Relaxed point defects in SnHf2GeNi2 (P-4m2)

Each is one defect in a periodic cell, named by the atoms that it adds and removes. Nearby atoms may have rearranged, and its site needn't be the most stable one. Unless it was free, the lattice is the bulk crystal's, which may come from another functional.

One Hf vacancy (Ge8Hf15Ni16Sn8, charge -2, atomic moments summing to 1.6 μB), relaxed in r2SCAN+rVV10:
47
Lattice="0 8.3901 -5.9357 8.3901 0 -5.9357 -8.3901 0 -5.9357" pbc="T T T"
Ni 0.014 6.292 -16.272
Ge -2.086 6.297 -14.846
Hf 0.021 8.384 -14.85
Ni 2.103 8.37 -13.397
Hf -2.062 2.095 -11.88
Sn -4.188 4.193 -11.872
Sn 0.047 4.152 -11.878
Hf -6.286 6.318 -11.892
Hf -2.112 6.311 -11.878
Hf 2.103 6.265 -11.862
Sn 0.003 8.389 -11.88
Sn 4.203 8.388 -11.877
Ni -4.169 2.095 -10.35
Ni 0.034 2.106 -10.297
Ni 4.201 2.11 -10.277
Ni -4.202 6.295 -10.337
Ni -0.006 6.294 -10.344
Ni 4.207 6.291 -10.342
Hf -4.191 0.006 -8.903
Ge -6.285 2.103 -8.9
Ge -2.072 2.1 -8.904
Ge 2.099 2.088 -8.89
Ge 6.278 2.105 -8.901
Hf -4.181 4.176 -8.906
Hf 0.027 4.212 -8.91
Hf 4.182 4.211 -8.909
Ge -6.287 6.272 -8.909
Ge -2.098 6.293 -8.914
Ge 2.099 6.303 -8.918
Hf -4.202 8.389 -8.916
Ni 2.096 8.351 -7.555
Ni -2.097 0.01 -7.481
Ni -6.29 4.167 -7.51
Ni -2.091 4.193 -7.481
Ni 2.102 4.202 -7.461
Ni 6.294 4.202 -7.476
Sn -8.305 0.075 -5.941
Sn -4.29 0.097 -5.941
Hf -2.124 2.094 -5.931
Hf 2.103 2.094 -5.931
Sn -4.245 4.137 -5.943
Sn 0.003 4.194 -5.939
Hf -2.084 6.298 -5.943
Ni -0.013 2.096 -4.415
Hf -0.002 0.009 -2.97
Hf -0.008 4.173 -2.969
Ni -2.091 0.002 -1.543

One Hf vacancy (Ge8Hf15Ni16Sn8, charge -1, atomic moments summing to 2.5 μB), relaxed in r2SCAN+rVV10:
47
Lattice="0 8.3901 -5.9357 8.3901 0 -5.9357 -8.3901 0 -5.9357" pbc="T T T"
Ni 0.011 6.289 -16.267
Hf 0.026 8.375 -14.847
Ni 2.102 8.367 -13.396
Hf -2.067 2.098 -11.881
Sn -4.189 4.197 -11.876
Sn 0.049 4.15 -11.876
Hf -6.288 6.317 -11.869
Hf -2.093 6.293 -11.876
Hf 2.102 6.268 -11.87
Sn 0.002 8.388 -11.876
Sn 4.201 8.388 -11.876
Ni -4.166 2.098 -10.356
Ni 0.052 2.098 -10.315
Ni 4.15 2.098 -10.317
Ni -4.197 6.288 -10.331
Ni 0.012 6.298 -10.331
Ni 4.192 6.298 -10.33
Hf -4.174 0.023 -8.904
Ge -2.063 2.098 -8.912
Ge 2.103 2.099 -8.885
Ge 6.263 2.099 -8.912
Hf -4.175 4.174 -8.905
Hf 0.027 4.211 -8.911
Hf 4.176 4.212 -8.912
Ge -6.288 6.263 -8.903
Ge -2.09 6.293 -8.91
Ge 2.102 6.325 -8.902
Ge 6.3 6.292 -8.91
Hf -4.213 8.374 -8.912
Ni -2.089 0.007 -7.485
Ni -6.289 4.148 -7.501
Ni -2.089 4.189 -7.485
Ni 2.102 4.219 -7.46
Ni 6.292 4.189 -7.485
Sn -8.342 0.045 -5.94
Sn -4.236 0.044 -5.94
Hf -2.118 2.098 -5.946
Hf 2.1 2.099 -5.939
Sn -4.236 4.152 -5.94
Sn 0.002 4.197 -5.94
Hf -2.094 6.294 -5.94
Ni -0.02 2.098 -4.419
Hf -0.012 0.024 -2.969
Ge 2.103 2.099 -2.998
Hf -0.011 4.173 -2.969
Ni 2.101 0.049 -1.564
Ni -2.099 0.007 -1.55

One Hf vacancy (Ge8Hf15Ni16Sn8, charge -3, atomic moments summing to 0.8 μB), loosely relaxed in r2SCAN+rVV10:
47
Lattice="0 8.3901 -5.9357 8.3901 0 -5.9357 -8.3901 0 -5.9357" pbc="T T T"
Ni -0.001 6.297 -16.284
Hf 0.025 8.385 -14.851
Ni 2.105 8.388 -13.395
Hf -2.061 2.096 -11.885
Sn 0.068 4.135 -11.876
Sn -4.184 4.194 -11.872
Hf -6.285 6.318 -11.887
Hf -2.105 6.308 -11.881
Hf 2.106 6.267 -11.881
Ni -4.174 2.099 -10.346
Ni 0.011 2.104 -10.292
Ni 4.254 2.095 -10.253
Ni -4.191 6.301 -10.344
Ni -0.005 6.291 -10.348
Ni 4.204 6.284 -10.348
Ge -2.083 2.104 -8.905
Ge 2.096 2.096 -8.915
Ge 6.296 2.096 -8.896
Hf -4.208 4.19 -8.898
Hf 0.026 4.208 -8.911
Hf 4.192 4.196 -8.916
Ge -6.294 6.297 -8.92
Ge -2.094 6.287 -8.914
Ge 2.103 6.289 -8.92
Ge 6.298 6.3 -8.916
Hf -4.193 8.389 -8.914
Ge -6.284 2.1 -8.846
Ni 2.098 8.316 -7.559
Ni -2.1 0.011 -7.482
Ni -2.1 4.189 -7.479
Ni 2.106 4.196 -7.458
Ni 6.303 4.206 -7.474
Ni -6.3 4.253 -7.55
Ni -2.085 8.381 -7.472
Sn 0.003 0.001 -5.944
Sn 4.204 0.001 -5.937
Sn -8.305 0.075 -5.94
Sn -4.296 0.104 -5.942
Hf -2.125 2.098 -5.919
Hf 2.105 2.098 -5.922
Sn -4.294 4.091 -5.942
Sn 0.002 4.194 -5.943
Hf -2.099 6.284 -5.945
Ni -0.005 2.098 -4.411
Hf 0.009 0.009 -2.967
Hf 4.185 0.002 -2.966
Hf 0.005 4.186 -2.969

One Ge vacancy (Ge7Hf16Ni16Sn8, charge -4), relaxed in r2SCAN+rVV10:
47
Lattice="0 8.3901 -5.9357 8.3901 0 -5.9357 -8.3901 0 -5.9357" pbc="T T T"
Ni -0.003 6.319 -16.246
Ge 2.095 6.266 -14.795
Ni 2.095 8.243 -13.343
Sn -4.221 4.232 -11.865
Sn -0.039 4.173 -11.881
Hf -2.1 6.294 -11.873
Sn 0.02 8.354 -11.865
Sn 4.169 8.355 -11.865
Hf 2.093 6.21 -11.807
Hf -6.296 6.377 -11.808
Hf 2.095 2.099 -11.677
Ni -0.152 2.099 -10.401
Ni -4.199 6.319 -10.313
Ni -0.004 6.268 -10.311
Ni 4.192 6.268 -10.314
Ge -2.128 2.097 -8.951
Hf 0.089 0.093 -8.904
Hf 4.101 0.092 -8.905
Hf 0.089 4.104 -8.904
Hf 4.101 4.105 -8.906
Hf -4.204 4.188 -8.905
Ge -2.1 6.292 -8.905
Ge 2.096 6.32 -8.86
Ge 6.291 6.293 -8.905
Ni -2.076 0.001 -7.498
Ni -2.075 4.196 -7.497
Ni 6.264 4.196 -7.499
Ni -6.296 0.046 -7.437
Ni -6.296 4.152 -7.437
Ni 2.095 4.345 -7.409
Hf 2.093 2.098 -6.134
Hf -2.019 2.098 -6.003
Hf 6.207 2.099 -6.002
Sn -4.162 0.025 -5.944
Sn 8.351 0.024 -5.945
Sn -4.163 4.17 -5.944
Sn 0.022 4.233 -5.929
Hf -2.099 6.293 -5.937
Ni -4.051 2.098 -4.466
Ni 0.04 2.098 -4.438
Ni 4.146 2.098 -4.438
Hf 0.004 0.007 -2.969
Hf 4.184 0.008 -2.97
Ge -2.073 2.098 -3.014
Ge 2.094 2.098 -2.97
Hf 0.003 4.19 -2.97
Ni -2.126 0.001 -1.562

One Ge vacancy (Ge7Hf16Ni16Sn8, charge -3, atomic moments summing to 0.7 μB), relaxed in r2SCAN+rVV10:
47
Lattice="0 8.3901 -5.9357 8.3901 0 -5.9357 -8.3901 0 -5.9357" pbc="T T T"
Ni -0.007 6.305 -16.257
Ge 2.092 6.276 -14.806
Ni -2.089 8.387 -13.424
Ni 2.072 8.262 -13.341
Sn -4.206 4.226 -11.861
Sn -0.027 4.173 -11.875
Hf -2.1 6.294 -11.866
Sn 0.005 8.36 -11.862
Sn 4.169 8.367 -11.87
Hf 2.097 2.099 -11.754
Hf 2.09 6.23 -11.819
Hf -6.293 6.358 -11.82
Ni -4.23 2.101 -10.361
Ni -0.133 2.077 -10.404
Ni -4.201 6.326 -10.31
Ni -0.003 6.261 -10.308
Ni 4.195 6.281 -10.324
Hf 0.04 0.044 -8.905
Hf 4.087 0.106 -8.906
Ge -2.117 2.095 -8.94
Hf 0.102 4.091 -8.904
Hf 4.146 4.149 -8.906
Hf -4.201 4.192 -8.904
Ge -2.102 6.294 -8.906
Ge 2.099 6.311 -8.87
Ge 6.29 6.291 -8.905
Ni -2.068 4.196 -7.501
Ni 6.277 4.199 -7.488
Ni -6.293 4.166 -7.449
Ni 2.116 4.327 -7.405
Hf 2.094 2.099 -6.054
Hf -2.038 2.101 -5.991
Hf 6.226 2.095 -5.989
Sn -4.172 0.024 -5.94
Sn 8.357 0.008 -5.948
Sn -4.168 4.186 -5.948
Sn 0.021 4.22 -5.934
Hf -2.1 6.293 -5.944
Ni -4.068 2.119 -4.469
Ni 0.027 2.095 -4.425
Hf 0.001 0.004 -2.969
Hf 4.188 0.004 -2.97
Ge -2.083 2.101 -3.004
Ge 2.095 2.098 -2.969
Hf -0.001 4.193 -2.969
Ni -2.133 0.003 -1.565
Ni 2.092 0.034 -1.513

One interstitial Ni atom (Ge8Hf16Ni17Sn8, charge +4, atomic moments summing to 1.9 μB), relaxed in r2SCAN+rVV10:
49
Lattice="0 8.3901 -5.9357 8.3901 0 -5.9357 -8.3901 0 -5.9357" pbc="T T T"
Ni 0.042 6.32 -16.27
Ni 2.101 8.388 -16.2
Hf -2.098 2.111 -11.859
Sn 0.001 4.2 -11.875
Hf -2.093 6.276 -11.861
Hf 2.103 6.304 -11.868
Hf 6.291 6.279 -11.859
Sn 4.202 8.389 -11.868
Ni -4.198 2.097 -10.336
Ni 0.043 2.07 -10.335
Ni 4.155 2.068 -10.331
Ni -4.236 6.319 -10.332
Ni 0.005 6.292 -10.336
Ni 4.194 6.291 -10.336
Hf -0.129 0.001 -8.859
Ge -2.112 2.105 -8.891
Ge 2.092 2.134 -8.889
Ge 6.31 2.103 -8.889
Hf -4.173 4.188 -8.913
Hf -0.018 4.198 -8.916
Hf 4.217 4.199 -8.915
Ge -6.297 6.255 -8.892
Ge -2.081 6.286 -8.89
Ge 2.099 6.275 -8.934
Ge 6.278 6.286 -8.891
Hf -4.064 8.388 -8.854
Hf 0.016 8.388 -8.916
Hf 4.185 8.387 -8.918
Ni -2.133 0.001 -7.454
Ni 2.098 0 -7.545
Ni -6.292 4.22 -7.498
Ni -2.095 4.196 -7.472
Ni 2.098 4.17 -7.5
Ni 6.294 4.194 -7.473
Hf -6.29 2.149 -6.024
Hf 2.098 6.239 -6.025
Sn -4.172 0 -5.945
Sn -0.008 0 -5.932
Sn 8.371 0.002 -5.949
Hf -2.093 2.114 -5.924
Hf 2.102 2.084 -5.934
Sn -4.196 4.198 -5.938
Sn 0.002 4.192 -5.939
Sn 4.194 4.191 -5.939
Ni 0.005 2.098 -4.4
Ge 2.1 2.117 -2.999
Hf -0.019 4.193 -2.979
Ni -2.058 0.001 -1.518
Ni 2.1 0 -1.54

One interstitial Ge atom (Ge9Hf16Ni16Sn8, charge +4), loosely relaxed in r2SCAN+rVV10:
49
Lattice="0 8.3901 -5.9357 8.3901 0 -5.9357 -8.3901 0 -5.9357" pbc="T T T"
Hf -0.062 8.364 -14.862
Sn -0.035 4.187 -11.895
Sn 4.152 4.2 -11.886
Hf -2.125 6.295 -11.93
Hf 2.041 6.29 -11.933
Sn 4.157 8.346 -11.854
Sn -4.239 8.382 -11.886
Hf -2.085 2.094 -11.839
Sn -4.231 4.243 -11.845
Ni -0.061 2.095 -10.368
Ni -4.237 6.257 -10.38
Ni -0.041 6.289 -10.376
Ni 4.153 6.333 -10.386
Ni 8.349 6.29 -10.378
Ni 4.151 2.096 -10.268
Ge 1.913 2.084 -9.022
Hf 4.158 4.399 -8.99
Ge -2.126 6.249 -8.966
Ge -6.344 6.257 -8.965
Ge 2.046 6.327 -8.967
Ge 6.262 6.331 -8.968
Hf -4.23 8.194 -8.981
Ge -2.123 2.096 -8.926
Hf -4.237 4.166 -8.902
Hf -0.055 4.212 -8.926
Hf 8.361 4.213 -8.928
Hf -0.027 8.368 -8.929
Ge 4.12 2.108 -7.66
Ni -2.144 0.005 -7.497
Ni 2.073 0.025 -7.521
Ni -6.334 4.19 -7.499
Ni -2.142 4.187 -7.498
Ni 2.083 4.158 -7.519
Ni 6.231 4.174 -7.52
Sn -0.05 0.002 -5.958
Hf -6.323 2.097 -5.994
Hf -2.163 2.095 -5.984
Sn -0.049 4.186 -5.958
Hf -2.124 6.288 -5.996
Hf 2.043 6.293 -5.995
Hf 1.993 2.093 -5.879
Ni -0.033 2.096 -4.425
Ni 4.151 2.098 -4.421
Ge -2.02 2.092 -3.079
Hf 4.154 0.031 -2.97
Ge 2.036 2.097 -2.985
Ni -2.152 0.014 -1.584
Ni 2.058 0.002 -1.565
Sn -0.031 0.002 -0.024

Hf in place of one Ni atom (Ge8Hf17Ni15Sn8, charge +2), loosely relaxed in r2SCAN+rVV10:
48
Lattice="0 8.3901 -5.9357 8.3901 0 -5.9357 -8.3901 0 -5.9357" pbc="T T T"
Hf 0.001 7.776 -14.694
Hf -2.067 6.31 -11.958
Hf 2.065 6.308 -11.957
Sn -4.19 8.377 -11.901
Sn 4.19 8.375 -11.899
Hf -2.133 2.097 -11.837
Hf 2.133 2.097 -11.837
Sn 0 0.071 -11.696
Sn -0.001 4.124 -11.704
Ni -0.002 6.445 -10.456
Ni -4.193 6.294 -10.392
Ni 4.192 6.292 -10.392
Hf 0.003 2.09 -9.276
Ge -2.497 2.101 -8.954
Ge 2.494 2.102 -8.955
Ge -6.204 6.212 -8.978
Ge 6.205 6.213 -8.979
Ge -2.181 6.369 -8.977
Ge 2.181 6.368 -8.976
Hf -4.291 4.197 -8.932
Hf 4.29 4.197 -8.932
Hf -4.099 8.388 -8.931
Hf 4.098 8.388 -8.932
Hf 0.001 4.78 -8.774
Ni -2.113 0.032 -7.58
Ni 2.114 0.032 -7.578
Ni -2.115 4.168 -7.577
Ni 2.116 4.169 -7.574
Ni -6.323 4.172 -7.443
Ni 6.322 4.173 -7.443
Sn 0 0.086 -5.968
Hf -2.108 2.098 -6.033
Hf 2.106 2.097 -6.032
Sn 0 4.108 -5.972
Sn -4.191 4.208 -5.964
Sn 4.192 4.209 -5.963
Hf -2.069 6.277 -6.023
Hf 2.067 6.279 -6.021
Ni -4.045 2.097 -4.458
Ni 4.042 2.098 -4.458
Ni -0.002 6.136 -4.526
Ni -0.002 2.097 -4.412
Ge -2.046 2.096 -2.987
Ge 2.045 2.097 -2.987
Hf 0 0.048 -2.933
Hf 0 4.144 -2.935
Ni -2.068 0.023 -1.507
Ni 2.067 0.024 -1.506

Hf in place of one Ni atom (Ge8Hf17Ni15Sn8, charge +4), loosely relaxed in r2SCAN+rVV10:
48
Lattice="0 8.3901 -5.9357 8.3901 0 -5.9357 -8.3901 0 -5.9357" pbc="T T T"
Hf 0.009 7.773 -14.676
Hf -2.071 6.329 -11.97
Hf 2.077 6.305 -11.967
Sn 4.212 8.366 -11.906
Hf 2.088 2.097 -11.833
Sn -0.025 0.035 -11.724
Sn -0.025 4.156 -11.726
Ni 0.003 6.439 -10.461
Ni -4.187 2.098 -10.371
Ni -4.191 6.31 -10.408
Ni 4.196 6.275 -10.409
Hf -0.13 2.083 -9.34
Hf -4.257 4.261 -8.952
Ge -6.206 6.225 -8.994
Ge 6.213 6.201 -9.005
Ge -2.173 6.381 -9.005
Ge 2.18 6.359 -8.993
Hf 4.131 8.323 -8.952
Ge 2.391 2.099 -8.918
Hf -8.371 4.156 -8.885
Hf 4.258 4.196 -8.938
Hf 0.013 4.798 -8.752
Ge -2.625 2.097 -8.653
Ni 2.118 0.038 -7.553
Ni -2.097 0.066 -7.572
Ni -2.096 4.129 -7.574
Ni 2.119 4.161 -7.552
Ni -6.31 4.168 -7.459
Ni 6.317 4.194 -7.49
Hf 6.261 2.097 -6.088
Sn -4.203 0.009 -5.972
Sn 0.021 0.089 -5.959
Hf 2.151 2.099 -5.976
Sn 0.021 4.107 -5.961
Sn -4.202 4.186 -5.973
Sn 4.212 4.219 -5.971
Hf -2.07 6.257 -6.036
Hf 2.076 6.28 -6.032
Hf -2.078 2.098 -5.902
Ni 0.002 6.146 -4.528
Ni -4.112 2.098 -4.437
Ni 0.034 2.098 -4.392
Hf -4.13 -0.001 -3.002
Ge -2.057 2.097 -3.006
Ge 2.084 2.097 -2.959
Hf 0.019 0.037 -2.948
Ni -2.073 0.001 -1.554
Ni 2.079 0.026 -1.523

Hf in place of one Sn atom (Ge8Hf17Ni16Sn7, charge +4, atomic moments summing to 1.5 μB), loosely relaxed in r2SCAN+rVV10:
48
Lattice="0 8.3901 -5.9357 8.3901 0 -5.9357 -8.3901 0 -5.9357" pbc="T T T"
Ni -0.003 6.386 -16.357
Hf -2.174 2.174 -11.867
Hf 2.168 2.168 -11.867
Sn -0.001 4.182 -11.909
Sn 4.192 4.195 -11.871
Hf -6.222 6.223 -11.867
Hf 6.217 6.218 -11.867
Hf -2.09 6.295 -11.878
Hf 2.087 6.296 -11.877
Ni -0.004 2.007 -10.42
Ni -0.002 6.269 -10.356
Ni -4.221 2.093 -10.309
Ni 4.217 2.093 -10.309
Ni -4.173 6.299 -10.309
Ni 4.169 6.299 -10.309
Hf -4.224 0.001 -8.875
Hf 4.218 0.001 -8.877
Ge -2.13 2.075 -8.9
Ge 2.126 2.077 -8.9
Hf -4.196 4.195 -8.907
Hf -0.001 4.166 -8.928
Hf 4.194 4.196 -8.907
Ge -6.262 6.314 -8.899
Ge -2.061 6.257 -8.904
Ge 2.06 6.255 -8.906
Ge 6.26 6.316 -8.9
Hf 0 0.001 -8.85
Ni -2.116 0.001 -7.474
Ni 2.114 0.001 -7.473
Ni -6.296 4.212 -7.495
Ni -2.098 4.179 -7.495
Ni 2.095 4.18 -7.495
Ni 6.292 4.213 -7.495
Sn -0.002 0.001 -5.958
Sn -0.001 4.208 -5.974
Sn -4.208 0 -5.908
Sn 4.207 0 -5.906
Hf -2.09 2.096 -5.942
Hf 2.088 2.096 -5.941
Sn 4.192 4.197 -5.935
Ni -0.002 2.123 -4.419
Hf 0.001 0 -3.105
Ge -2.059 2.135 -2.969
Ge 2.059 2.136 -2.97
Hf -0.001 4.228 -2.993
Ni -2.006 0.002 -1.478
Ni 2 0.001 -1.477
Hf -0.006 0.002 -0.042

Hf in place of one Sn atom (Ge8Hf17Ni16Sn7, charge +3, atomic moments summing to 0.7 μB), loosely relaxed in r2SCAN+rVV10:
48
Lattice="0 8.3901 -5.9357 8.3901 0 -5.9357 -8.3901 0 -5.9357" pbc="T T T"
Ni -0.005 6.382 -16.351
Hf -2.159 2.161 -11.866
Hf 2.15 2.151 -11.866
Sn -4.2 4.2 -11.87
Sn 0 4.186 -11.897
Sn 4.193 4.193 -11.87
Hf -6.244 6.243 -11.866
Hf 6.235 6.233 -11.866
Hf -2.09 6.296 -11.879
Hf 2.088 6.295 -11.878
Ni -0.005 2.013 -10.414
Ni -0.001 6.273 -10.351
Ni -4.217 2.095 -10.31
Ni 4.213 2.094 -10.31
Ni -4.178 6.298 -10.31
Ni 4.174 6.297 -10.311
Hf -4.207 0.001 -8.886
Hf 0.001 -0.001 -8.851
Hf 4.203 0.001 -8.888
Ge -2.122 2.082 -8.901
Ge 2.12 2.085 -8.9
Hf -4.197 4.195 -8.905
Hf -0.001 4.18 -8.917
Hf 4.194 4.196 -8.905
Ge -6.271 6.304 -8.9
Ge -2.068 6.262 -8.906
Ge 2.069 6.262 -8.906
Ge 6.268 6.307 -8.901
Ni -2.111 0.001 -7.48
Ni 2.112 0.001 -7.479
Ni -6.294 4.207 -7.492
Ni -2.099 4.182 -7.493
Ni 2.096 4.184 -7.492
Ni 6.29 4.21 -7.493
Sn 0 0 -5.958
Sn 0 4.205 -5.959
Sn -4.206 0 -5.92
Sn 4.206 0 -5.917
Hf -2.09 2.095 -5.943
Hf 2.088 2.096 -5.942
Ni -0.001 2.118 -4.415
Hf 0.003 0 -3.106
Ge -2.066 2.129 -2.97
Ge 2.067 2.129 -2.969
Hf -0.001 4.212 -2.982
Ni -2.014 0.002 -1.489
Ni 2.007 0.002 -1.486
Hf -0.011 0.005 -0.042

Hf in place of one Ge atom (Ge7Hf17Ni16Sn8, charge +4, atomic moments summing to 1.5 μB), loosely relaxed in r2SCAN+rVV10:
48
Lattice="0 8.3901 -5.9357 8.3901 0 -5.9357 -8.3901 0 -5.9357" pbc="T T T"
Sn 0.004 8.38 -17.793
Ni -0.013 6.26 -16.289
Hf -0.129 8.276 -14.841
Ni -2.136 8.389 -13.384
Hf -2.091 2.098 -11.858
Sn 0.006 4.206 -11.857
Sn 4.161 4.209 -11.858
Hf -2.11 6.293 -11.863
Hf 2.081 6.308 -11.88
Hf 6.279 6.292 -11.863
Sn -4.227 8.377 -11.859
Ni -4.212 6.26 -10.352
Ni -0.013 6.326 -10.353
Ni 4.178 6.326 -10.352
Ni -4.181 2.098 -10.299
Ni 0.026 2.099 -10.273
Ni 4.137 2.099 -10.275
Hf -4.214 0.012 -8.892
Ge -6.309 2.098 -8.875
Ge -2.101 2.097 -8.864
Ge 6.271 2.097 -8.864
Hf -4.214 4.183 -8.891
Hf 8.381 4.185 -8.892
Hf -0.132 4.312 -8.905
Hf 4.298 4.309 -8.906
Ge -6.306 6.299 -8.925
Ge -2.116 6.294 -8.897
Ge 2.084 6.285 -8.927
Ge 6.276 6.293 -8.897
Hf -4.096 8.279 -8.906
Hf 2.08 2.101 -8.846
Ni 2.083 0.036 -7.502
Ni -6.307 4.217 -7.478
Ni 2.083 4.163 -7.502
Ni 2.083 8.369 -7.479
Ni -2.137 4.197 -7.447
Ni 6.304 4.199 -7.449
Ni -2.087 8.388 -7.45
Hf -6.305 2.097 -6.064
Sn -0.032 0.038 -5.945
Sn 4.2 0.035 -5.945
Hf -2.137 2.098 -5.92
Sn -0.031 4.157 -5.946
Sn 4.199 4.16 -5.945
Hf 2.081 6.281 -5.943
Hf 2.084 2.096 -5.717
Ni -0.045 2.098 -4.364
Hf -0.009 0.011 -2.957

Ni in place of one Sn atom (Ge8Hf16Ni17Sn7, charge -1, atomic moments summing to 0.9 μB), loosely relaxed in r2SCAN+rVV10:
48
Lattice="0 8.3901 -5.9357 8.3901 0 -5.9357 -8.3901 0 -5.9357" pbc="T T T"
Ni -0.003 6.285 -16.239
Hf 0.002 8.389 -14.924
Ge 2.084 6.281 -14.831
Ni 2.085 8.389 -13.414
Ni -0.023 0.006 -11.857
Hf -2.023 2.036 -11.872
Hf 1.973 1.986 -11.865
Sn -4.207 4.202 -11.866
Sn -0.007 4.208 -11.863
Sn 4.183 4.189 -11.866
Hf -2.109 6.293 -11.869
Hf 2.092 6.288 -11.872
Hf -6.395 6.384 -11.861
Sn 4.181 8.388 -11.865
Ni -4.193 2.095 -10.333
Ni -0.027 2.108 -10.302
Ni 4.161 2.087 -10.331
Ni -4.218 6.301 -10.33
Ni -0.007 6.306 -10.326
Ni 4.206 6.3 -10.333
Hf -4.19 0.001 -8.902
Hf 4.173 0.001 -8.901
Ge -2.108 2.104 -8.897
Ge 2.085 2.109 -8.894
Ge 6.279 2.1 -8.907
Hf -4.207 4.196 -8.897
Hf -0.009 4.214 -8.894
Hf 4.185 4.195 -8.903
Hf 8.381 4.179 -8.892
Ge -2.111 6.293 -8.907
Ge 2.093 6.292 -8.907
Ge 6.283 6.287 -8.895
Ni -2.094 0.003 -7.481
Ni -6.31 4.168 -7.464
Ni -2.1 4.215 -7.467
Ni 2.083 4.214 -7.465
Ni 6.286 4.187 -7.467
Ni 2.095 8.378 -7.504
Sn -4.196 0.002 -5.937
Sn -0.006 0.001 -5.939
Hf -2.111 2.1 -5.933
Hf 2.091 2.102 -5.935
Sn -0.011 4.184 -5.927
Hf -2.002 6.379 -5.934
Ni -0.013 2.087 -4.391
Ge 2.09 2.095 -2.973
Hf -0.006 0.002 -2.903
Ni -2.106 0.013 -1.559

Ni in place of one Ge atom (Ge7Hf16Ni17Sn8, charge -2, atomic moments summing to 1.7 μB), loosely relaxed in r2SCAN+rVV10:
48
Lattice="0 8.3901 -5.9357 8.3901 0 -5.9357 -8.3901 0 -5.9357" pbc="T T T"
Ni -0.006 6.314 -16.248
Ge -2.103 6.298 -14.832
Ge 2.088 6.273 -14.809
Ni 2.1 8.315 -13.362
Sn -4.215 4.209 -11.863
Sn -0.026 4.189 -11.871
Hf -2.108 6.292 -11.872
Hf 6.281 6.293 -11.859
Sn 0 8.369 -11.86
Sn 4.179 8.375 -11.861
Hf -6.305 6.332 -11.835
Hf 2.089 6.256 -11.836
Hf 2.085 2.079 -11.749
Ni -0.09 2.11 -10.369
Ni -4.226 2.097 -10.343
Ni -4.208 6.297 -10.324
Ni -0.012 6.281 -10.316
Ni 4.182 6.281 -10.315
Hf -4.207 0.004 -8.896
Hf 4.125 0.04 -8.914
Hf 0.074 0.079 -8.904
Ge -2.124 2.099 -8.919
Ni 2.104 2.132 -8.884
Hf 0.032 4.141 -8.889
Hf 4.129 4.141 -8.899
Hf -4.213 4.189 -8.897
Hf 8.384 4.195 -8.898
Ge -2.114 6.291 -8.897
Ge 2.086 6.308 -8.875
Ni -2.083 0.005 -7.484
Ni -2.102 4.196 -7.473
Ni 6.27 4.194 -7.48
Ni -6.304 4.172 -7.447
Ni 2.08 4.263 -7.434
Hf -2.07 2.095 -5.959
Hf 2.075 2.096 -6.029
Hf 6.245 2.099 -5.959
Sn -4.181 0.005 -5.943
Sn 8.357 0.009 -5.939
Sn -4.191 4.185 -5.934
Sn -0.005 4.218 -5.92
Ni -4.134 2.091 -4.428
Ni 0.004 2.097 -4.406
Hf -0.009 0.002 -2.961
Ge -2.094 2.096 -2.983
Ge 2.084 2.095 -2.958
Ni -2.124 0 -1.545
Ni 2.086 0.017 -1.516

Ni in place of one Ge atom (Ge7Hf16Ni17Sn8, charge +1, atomic moments summing to 2.4 μB), loosely relaxed in r2SCAN+rVV10:
48
Lattice="0 8.3901 -5.9357 8.3901 0 -5.9357 -8.3901 0 -5.9357" pbc="T T T"
Ni -0.012 6.3 -16.259
Ge -2.11 6.3 -14.829
Ni 2.107 8.366 -13.401
Hf -2.107 2.099 -11.861
Hf 2.071 2.096 -11.869
Sn -4.196 4.199 -11.868
Sn -0.008 4.205 -11.882
Sn 4.168 4.204 -11.868
Hf -6.306 6.304 -11.858
Hf -2.103 6.296 -11.87
Hf 2.088 6.289 -11.867
Hf 6.281 6.289 -11.857
Sn -4.216 8.379 -11.873
Ni -4.205 2.099 -10.331
Ni -0.015 2.103 -10.34
Ni 4.189 2.085 -10.321
Ni -4.2 6.287 -10.327
Ni -0.009 6.294 -10.331
Ni 4.182 6.29 -10.323
Hf 0.02 0.016 -8.907
Ge -2.111 2.099 -8.885
Ni 2.039 2.121 -8.857
Ge 6.281 2.095 -8.875
Hf -4.212 4.188 -8.897
Hf 0.016 4.186 -8.901
Hf 4.171 4.199 -8.884
Hf 8.383 4.196 -8.901
Ge -6.302 6.278 -8.902
Ge -2.098 6.278 -8.894
Ge 2.087 6.309 -8.898
Hf -4.183 8.353 -8.889
Ni -2.104 0.009 -7.469
Ni -6.304 4.191 -7.471
Ni -2.11 4.189 -7.462
Ni 2.087 4.222 -7.454
Ni 6.279 4.198 -7.472
Ni -2.101 8.383 -7.467
Hf 2.099 2.104 -5.952
Sn -0.015 0.01 -5.945
Sn 4.198 0.002 -5.933
Hf -2.127 2.097 -5.907
Sn -0.017 4.192 -5.939
Sn -0.011 8.382 -5.946
Ni -0.019 2.098 -4.397
Hf -0.001 0.001 -2.967
Hf 4.176 0.007 -2.964
Ge 2.083 2.099 -2.964
Ni 2.086 0.01 -1.533
